Relaxed structures from a DFT study of a free-standing (010) film of 6 cation layers cut from monoclinic (P21/c) ZrO2; with 2 × (O replaced by 2 F) on each face per 27 Å² cell

They can include metastable forms, forms that only their symmetry keeps from distorting, and reference structures, such as a clean host or a free molecule. Many lattices were held, and may come from another functional. Learned potentials proposed many of the starting structures, and made any amorphous part.

A film (8 F, 20 O and 12 Zr atoms), relaxed in r2SCAN+rVV10:
40
Lattice="5.1297 0 0 0.84 5.2242 0 0 0 30.4" pbc="T T F"
F 0.553 0.857 6.997
F 3.295 2.523 7.497
F 3.82 5.178 7.529
F 0.955 3.464 7.864
Zr 1.698 1.499 8.356
Zr 4.309 3.735 8.912
O 5.129 1.833 9.525
O 2.332 0.146 9.909
O 2.786 2.764 10.023
O 5.498 4.434 10.414
Zr 3.927 1.144 11.043
Zr 2.112 4.167 11.498
O 0.529 0.872 12.126
O 3.264 2.542 12.546
O 3.684 5.154 12.615
O 0.953 3.487 13.044
Zr 1.694 1.55 13.671
Zr 4.337 3.745 14.108
O 5.076 1.81 14.735
O 2.347 0.141 15.153
O 2.767 2.753 15.245
O 5.496 4.423 15.663
Zr 3.917 1.133 16.29
Zr 2.114 4.163 16.726
O 0.533 0.876 17.353
O 3.265 2.542 17.783
O 3.685 5.154 17.852
O 0.949 3.484 18.272
Zr 1.692 1.555 18.899
Zr 4.347 3.756 19.355
O 5.078 1.822 19.983
O 2.366 0.152 20.375
O 2.753 2.758 20.489
O 5.549 4.445 20.874
Zr 3.889 1.124 21.485
Zr 2.119 4.112 22.042
F 0.536 0.853 22.532
F 3.401 2.566 22.869
F 3.716 5.136 22.901
F 0.975 3.473 23.403
